Relaxed structures: I4/mmm In(101) on P63/mmc Tc(10-11)

6 cells of In(101) on 4 of Tc(10-11), with [1-3-1] along [1-210]; the film is strained by −0.1% and −4.7% in the plane and +4.2% along its normal. The learned potential PET-MAD placed the film on the substrate, for up to three pairs of terminations. DFT then relaxed up to 6 Å on each side of the interface, with the rest of the substrate held and the rest of the film rigid, and the same atoms of each slab alone.

The interface (In30Tc48), relaxed in r2SCAN+rVV10:
78
Lattice="-5.4666 0 0 0 -9.9513 0 0 0 38.4" pbc="T T F"
Tc -2.738 -5.131 7.215
Tc -0.004 -5.131 7.215
Tc -4.104 -0.155 7.215
Tc -1.371 -0.155 7.215
Tc -4.092 -7.387 7.481
Tc -1.359 -7.387 7.481
Tc -5.459 -2.411 7.481
Tc -2.726 -2.411 7.481
Tc -5.466 -8.902 9.229
Tc -2.732 -8.902 9.229
Tc -4.099 -3.926 9.229
Tc -1.366 -3.926 9.229
Tc -5.465 -6.227 9.497
Tc -2.732 -6.227 9.497
Tc -4.099 -1.252 9.497
Tc -1.365 -1.252 9.497
Tc -4.098 -7.764 11.298
Tc -1.365 -7.764 11.298
Tc -5.465 -2.788 11.298
Tc -2.732 -2.788 11.298
Tc -4.099 -5.101 11.657
Tc -1.366 -5.101 11.657
Tc -5.466 -0.125 11.657
Tc -2.733 -0.125 11.657
Tc -5.454 -6.67 13.398
Tc -2.719 -6.663 13.398
Tc -4.108 -1.7 13.393
Tc -1.372 -1.704 13.398
Tc -4.09 -8.918 13.682
Tc -1.359 -8.916 13.684
Tc -2.736 -3.938 13.7
Tc 0 -3.948 13.701
Tc -4.087 -5.544 15.515
Tc -1.339 -5.521 15.534
Tc -2.746 -0.575 15.469
Tc -0.016 -0.568 15.481
Tc -5.437 -7.801 15.772
Tc -2.7 -7.801 15.79
Tc -4.12 -2.833 15.838
Tc -1.39 -2.842 15.842
Tc -4.107 -9.378 17.418
Tc -1.4 -9.34 17.444
Tc -2.727 -4.465 17.478
Tc -5.423 -4.367 17.521
Tc -3.991 -6.7 17.841
Tc -1.25 -6.67 17.835
Tc -2.819 -1.68 17.807
Tc -0.093 -1.601 17.817
In -5.361 -8.605 19.78
In -1.517 -3.25 19.754
In -2.573 -9.88 20.009
In -5.206 -5.543 20.146
In -4.246 -2.549 20.14
In -2.532 -6.702 20.32
In -2.326 -3.784 22.721
In -5.077 -8.714 22.771
In -5.125 -2.016 23.002
In -2.358 -0.392 22.951
In -5.033 -5.375 23.112
In -2.307 -7.113 23.227
In -1.269 -8.98 25.891
In -4.002 -7.322 25.891
In -1.269 -5.663 25.891
In -4.002 -4.005 25.891
In -1.269 -2.346 25.891
In -4.002 -0.688 25.891
In -3.098 -8.967 28.659
In -0.365 -7.309 28.659
In -3.098 -5.65 28.659
In -0.365 -3.991 28.659
In -3.098 -2.333 28.659
In -0.365 -0.674 28.659
In -4.938 -8.945 31.435
In -2.205 -7.287 31.435
In -4.938 -5.628 31.435
In -2.205 -3.97 31.435
In -4.938 -2.311 31.435
In -2.205 -0.653 31.435

The strained slab of I4/mmm In(101) alone (In30), relaxed in r2SCAN+rVV10:
30
Lattice="-5.4666 0 0 0 -9.9513 0 0 0 25.6" pbc="T T F"
In -3.134 -8.733 7.201
In -0.404 -7.076 7.201
In -3.138 -5.416 7.205
In -0.403 -3.76 7.211
In -3.135 -2.1 7.201
In -0.4 -0.442 7.196
In -4.955 -8.752 9.997
In -2.222 -7.086 10
In -4.957 -5.435 10.002
In -2.224 -3.766 10.004
In -4.955 -2.114 10
In -2.22 -0.45 9.996
In -1.339 -8.722 12.795
In -4.072 -7.064 12.795
In -1.339 -5.405 12.795
In -4.072 -3.747 12.795
In -1.339 -2.088 12.795
In -4.072 -0.43 12.795
In -3.169 -8.709 15.563
In -0.435 -7.051 15.563
In -3.169 -5.392 15.563
In -0.435 -3.734 15.563
In -3.169 -2.075 15.563
In -0.435 -0.416 15.563
In -5.008 -8.688 18.339
In -2.275 -7.029 18.339
In -5.008 -5.371 18.339
In -2.275 -3.712 18.339
In -5.008 -2.054 18.339
In -2.275 -0.395 18.339
